Relaxed structures: Pnma SrTa2O6(100) on P31c Si3N4(10-10)

1 cell of SrTa2O6(100) on 1 of Si3N4(10-10), with [001] along [0001]; the film is strained by +1.6% and +0.1% in the plane and −0.2% along its normal. The learned potential PET-MAD placed the film on the substrate, for up to three pairs of terminations. DFT then relaxed up to 6 Å on each side of the interface, with the rest of the substrate held and the rest of the film rigid, and the same atoms of each slab alone.

The interface (48 N, 48 O, 36 Si, 8 Sr and 16 Ta atoms), relaxed in r2SCAN+rVV10:
156
Lattice="5.6136 0 0 0 7.7442 0 0 0 56" pbc="T T F"
N 0.843 6.242 6.992
N 1.518 1.291 7.175
N 2.784 3.973 7.573
Si 0.678 0.008 7.683
Si 1.839 5.329 7.875
Si 1.753 2.566 8.184
Si 4.159 3.574 8.842
N 0.137 2.799 9.079
N 5.445 0 9.225
N 3.015 2.407 9.382
N 1.544 5.553 9.548
N 4.273 5.07 9.747
Si 5.596 6.179 10.002
Si 5.58 1.431 10.27
Si 2.796 5.232 10.665
Si 2.785 2.238 11.032
N 1.443 1.181 11.244
N 4.348 1.651 11.531
N 2.494 3.848 11.636
N 0.181 6.541 11.69
N 2.994 6.516 11.784
Si 1.587 7.454 12.146
Si 4.447 6.429 12.732
Si 4.447 1.629 13.275
Si 2.806 4.094 13.303
N 4.337 4.9 13.548
N 3.025 2.452 13.832
N 1.644 0 13.853
N 4.45 0 13.853
N 0.218 2.452 13.874
N 1.53 4.9 14.158
Si 1.64 1.629 14.431
Si 5.612 4.094 14.403
Si 1.64 6.429 14.974
Si 4.447 7.431 15.553
N 0.218 6.5 15.966
N 3.025 6.536 15.987
N 5.298 3.872 16.089
N 1.53 1.687 16.164
N 4.337 1.158 16.469
Si 5.612 2.301 16.74
Si 5.612 5.221 17.123
Si 2.806 1.349 17.289
Si 2.806 6.173 17.673
N 1.53 5.03 17.944
N 4.337 5.559 18.249
N 2.491 0 18.324
N 3.025 2.628 18.447
N 0.218 2.664 18.426
Si 1.64 3.558 18.86
Si 4.447 2.557 19.438
Si 2.806 0.222 20.01
Si 4.447 5.501 19.981
N 4.337 1.028 20.255
N 3.025 6.324 20.539
N 1.644 3.872 20.56
N 4.45 3.872 20.56
N 0.218 6.324 20.581
N 1.53 1.028 20.865
Si 5.612 0.222 21.109
Si 1.64 5.501 21.138
Si 1.649 2.555 21.684
Si 4.448 3.554 22.261
N 0.228 2.636 22.677
N 3.038 2.641 22.695
N 5.289 0.011 22.802
N 1.522 5.563 22.861
N 4.324 5.036 23.168
Si 5.604 6.174 23.429
Si 0.011 1.363 23.84
Si 2.79 5.229 23.988
Si 2.819 2.294 24.394
N 1.54 1.139 24.644
N 4.387 1.752 24.991
N 2.483 3.874 24.998
N 0.225 6.485 25.123
N 3.008 6.505 25.154
Si 1.615 7.426 25.569
Si 4.447 6.375 26.105
Si 4.235 1.629 26.733
Si 2.802 3.903 26.683
N 4.269 4.899 27.056
N 2.88 2.367 27.239
O 1.506 7.671 27.204
N 4.43 7.719 27.179
O 1.541 4.647 27.473
O 5.466 2.258 27.87
Ta 0.003 4.227 28.535
Ta 0.196 0.291 28.64
Sr 2.894 6.32 28.698
O 0.203 6.175 29.016
O 4.013 4.299 29.74
O 4.204 0.396 29.868
O 1.323 0.763 30.152
O 1.118 3.881 30.201
Ta 2.813 4.252 31.222
O 2.451 6.223 31.193
Ta 2.935 0.461 31.269
O 3.17 2.355 31.393
Sr 0.04 2.375 32.309
O 4.291 4.531 32.536
O 4.351 0.168 32.588
O 1.832 0.645 33.051
O 1.833 4.047 33.051
Sr 0.469 6.218 33.206
O 3.802 2.346 34.216
Ta 3.283 0.436 34.344
Ta 3.284 4.257 34.347
O 2.925 6.218 34.389
O 5.098 0.052 35.111
O 5.098 4.64 35.111
O 2.291 0.766 35.946
O 2.292 3.926 35.947
Ta 0.476 0.385 36.711
O 0.118 2.346 36.667
Ta 0.476 4.308 36.713
O 0.996 6.218 36.842
Sr 3.275 2.346 37.85
O 4.639 0.175 38.005
O 4.638 4.517 38.007
O 1.488 0.646 38.542
O 1.488 4.046 38.542
Sr 2.852 6.218 38.697
O 5.131 2.346 39.706
Ta 0.037 0.437 39.836
Ta 0.038 4.256 39.837
O 0.394 6.218 39.88
O 3.835 0.054 40.601
O 3.837 4.638 40.602
O 1.03 0.765 41.437
O 1.028 3.926 41.438
Ta 2.845 0.384 42.202
O 3.201 2.346 42.159
Ta 2.844 4.309 42.204
O 2.325 6.218 42.334
Sr 0.046 2.346 43.343
O 4.295 0.176 43.498
O 4.296 4.516 43.496
O 1.84 0.659 44.039
O 1.836 4.043 44.042
Sr 0.475 6.217 44.127
O 3.772 2.348 45.183
Ta 3.293 0.345 45.33
Ta 3.316 4.197 45.325
O 2.856 6.222 45.323
O 5.105 0.012 45.972
O 5.088 4.712 45.977
O 2.556 0.746 47.088
O 0.362 2.362 47.121
O 2.548 3.965 47.095
Ta 0.638 0.388 47.458
Ta 0.63 4.342 47.458
O 1.03 6.235 47.577
Sr 3.852 2.356 48.605
O 5.419 0.59 49.036
O 5.405 4.139 49.032

The strained slab of Pnma SrTa2O6(100) alone (48 O, 8 Sr and 16 Ta atoms), relaxed in r2SCAN+rVV10:
72
Lattice="5.6136 0 0 0 7.7442 0 0 0 34.56" pbc="T T F"
O 0.712 0.26 6.521
O 0.702 4.458 6.518
Sr 2.268 6.225 6.913
O 5.088 2.36 7.956
Ta 5.493 0.472 8.097
Ta 5.489 4.256 8.099
O 0.169 6.231 8.439
O 3.577 0.082 8.462
O 3.572 4.625 8.47
O 1.028 0.844 9.577
O 1.014 3.87 9.583
Ta 2.805 0.336 10.229
O 3.268 2.346 10.218
Ta 2.827 4.228 10.227
O 2.356 6.215 10.362
Sr 0.036 2.341 11.447
O 4.286 0.163 11.509
O 4.284 4.528 11.512
O 1.832 0.643 12.057
O 1.833 4.044 12.058
Sr 0.469 6.216 12.212
O 3.802 2.344 13.222
Ta 3.283 0.433 13.35
Ta 3.284 4.255 13.353
O 2.925 6.216 13.395
O 5.098 0.049 14.117
O 5.098 4.638 14.117
O 2.291 0.763 14.952
O 2.292 3.924 14.953
Ta 0.477 0.382 15.717
O 0.118 2.344 15.673
Ta 0.476 4.306 15.719
O 0.996 6.216 15.848
Sr 3.275 2.343 16.857
O 4.639 0.172 17.011
O 4.639 4.514 17.013
O 1.489 0.643 17.548
O 1.488 4.043 17.549
Sr 2.852 6.216 17.704
O 5.132 2.343 18.712
Ta 0.037 0.435 18.842
Ta 0.038 4.253 18.843
O 0.394 6.216 18.886
O 3.836 0.051 19.607
O 3.837 4.635 19.609
O 1.03 0.762 20.443
O 1.029 3.924 20.444
Ta 2.845 0.381 21.208
O 3.201 2.343 21.165
Ta 2.844 4.306 21.21
O 2.326 6.216 21.34
Sr 0.046 2.344 22.349
O 4.295 0.174 22.504
O 4.296 4.513 22.502
O 1.84 0.657 23.045
O 1.836 4.04 23.048
Sr 0.476 6.214 23.133
O 3.772 2.345 24.189
Ta 3.293 0.342 24.336
Ta 3.317 4.194 24.331
O 2.856 6.219 24.33
O 5.105 0.009 24.978
O 5.088 4.709 24.983
O 2.557 0.744 26.094
O 0.362 2.36 26.127
O 2.548 3.962 26.101
Ta 0.639 0.386 26.464
Ta 0.63 4.34 26.464
O 1.03 6.232 26.583
Sr 3.852 2.354 27.611
O 5.419 0.588 28.042
O 5.405 4.136 28.038

The interface (48 N, 48 O, 36 Si, 8 Sr and 16 Ta atoms), relaxed in r2SCAN+rVV10:
156
Lattice="5.6136 0 0 0 7.7442 0 0 0 56" pbc="T T F"
Si 5.57 0.753 7.395
N 1.598 1.053 7.537
N 2.188 3.832 7.671
N 4.275 1.631 7.867
N 0.08 6.882 7.886
Si 2.639 2.337 8.019
N 2.951 6.314 8.243
Si 1.681 7.311 8.497
Si 2.659 4.718 8.986
Si 4.455 6.425 9.006
Si 4.406 1.581 9.685
N 4.346 4.861 9.682
N 2.893 2.305 9.836
N 0.167 2.429 10.174
N 1.585 7.73 10.166
N 4.462 7.704 10.18
N 1.467 4.974 10.3
Si 5.582 4.106 10.611
Si 1.6 1.611 10.698
Si 1.617 6.413 11.25
Si 4.442 7.4 11.853
N 3.018 6.502 12.248
N 5.298 3.872 12.344
N 0.223 6.506 12.271
N 1.53 1.687 12.419
N 4.337 1.158 12.724
Si 5.612 2.301 12.995
Si 5.612 5.221 13.379
Si 2.806 1.349 13.544
Si 2.806 6.173 13.928
N 1.53 5.03 14.199
N 4.337 5.559 14.504
N 2.491 0 14.579
N 3.025 2.628 14.702
N 0.218 2.664 14.681
Si 1.64 3.558 15.115
Si 4.447 2.557 15.693
Si 4.447 5.501 16.237
Si 2.806 0.222 16.265
N 4.337 1.028 16.51
N 1.644 3.872 16.815
N 4.45 3.872 16.815
N 0.218 6.324 16.836
N 3.025 6.324 16.794
N 1.53 1.028 17.12
Si 5.612 0.222 17.364
Si 1.64 5.501 17.393
Si 1.64 2.557 17.936
Si 4.447 3.558 18.514
N 0.218 2.628 18.928
N 3.025 2.664 18.948
N 5.298 0 19.05
N 1.53 5.559 19.126
N 4.337 5.03 19.431
Si 5.612 6.173 19.701
Si 5.612 1.349 20.085
Si 2.806 5.221 20.251
Si 2.806 2.301 20.635
N 1.53 1.158 20.905
N 4.364 1.731 21.229
N 2.505 3.879 21.311
N 0.203 6.504 21.384
N 3.03 6.494 21.383
Si 1.632 7.404 21.771
Si 4.426 6.418 22.412
Si 4.415 1.636 22.964
Si 2.756 4.11 23.03
N 4.267 4.951 23.374
N 1.628 7.737 23.423
N 4.395 0.009 23.478
N 2.982 2.455 23.497
N 0.08 2.358 23.884
N 1.475 4.868 23.9
Si 1.638 1.573 24.017
Si 5.496 4.716 24.647
Si 1.676 6.464 24.58
Si 4.342 7.299 25.164
N 0.135 6.337 25.402
N 2.95 6.545 25.618
N 1.515 1.545 25.749
Si 5.556 2.218 25.66
N 4.365 1.054 26.127
N 5.326 3.809 26.2
Si 2.815 1.6 26.799
O 2.964 3.119 27.407
Sr 1.746 5.741 27.527
O 2.687 0.502 28.008
O 4.293 5.792 28.178
Ta 4.591 3.873 28.259
O 5.12 1.905 28.527
Ta 4.549 0.123 28.615
O 0.714 4.159 29.199
O 0.657 7.264 29.296
O 3.606 3.67 29.951
O 3.786 0.179 30.293
O 1.536 1.911 30.715
Ta 1.817 3.91 30.749
Ta 1.786 7.733 30.799
O 2.275 5.806 30.878
Sr 4.599 1.984 31.919
O 0.358 4.102 32.071
O 0.366 7.525 32.08
O 2.807 0.241 32.609
O 2.806 3.643 32.609
Sr 4.17 5.814 32.763
O 0.837 1.942 33.773
Ta 1.355 0.032 33.902
Ta 1.355 3.853 33.904
O 1.714 5.814 33.946
O 5.154 4.236 34.669
O 5.154 7.392 34.668
O 2.348 0.362 35.504
O 2.347 3.522 35.504
O 4.521 1.942 36.224
Ta 4.162 3.904 36.27
Ta 4.162 7.725 36.268
O 3.643 5.814 36.4
Sr 1.363 1.942 37.408
O 0 4.113 37.564
O 0 7.515 37.562
O 3.15 0.242 38.1
O 3.151 3.642 38.1
Sr 1.786 5.814 38.255
O 5.121 1.942 39.263
Ta 4.602 0.033 39.393
Ta 4.601 3.851 39.395
O 4.245 5.814 39.437
O 0.802 4.233 40.16
O 0.803 7.394 40.159
O 3.608 0.361 40.995
O 3.61 3.522 40.996
O 1.438 1.942 41.717
Ta 1.795 3.905 41.761
Ta 1.794 7.724 41.76
O 2.313 5.814 41.891
Sr 4.593 1.942 42.901
O 0.342 4.112 43.054
O 0.344 7.516 43.056
O 2.799 0.255 43.597
O 2.803 3.639 43.6
Sr 4.163 5.813 43.685
O 0.867 1.944 44.741
Ta 1.322 3.793 44.883
O 1.783 5.817 44.881
Ta 1.346 7.685 44.888
O 5.164 4.307 45.534
O 5.148 7.352 45.529
O 2.082 0.342 46.645
O 4.277 1.958 46.678
O 2.091 3.56 46.652
Ta 4.008 3.938 47.015
Ta 4 7.728 47.016
O 3.608 5.831 47.135
Sr 0.787 1.952 48.163
O 4.834 0.186 48.594
O 4.847 3.735 48.59
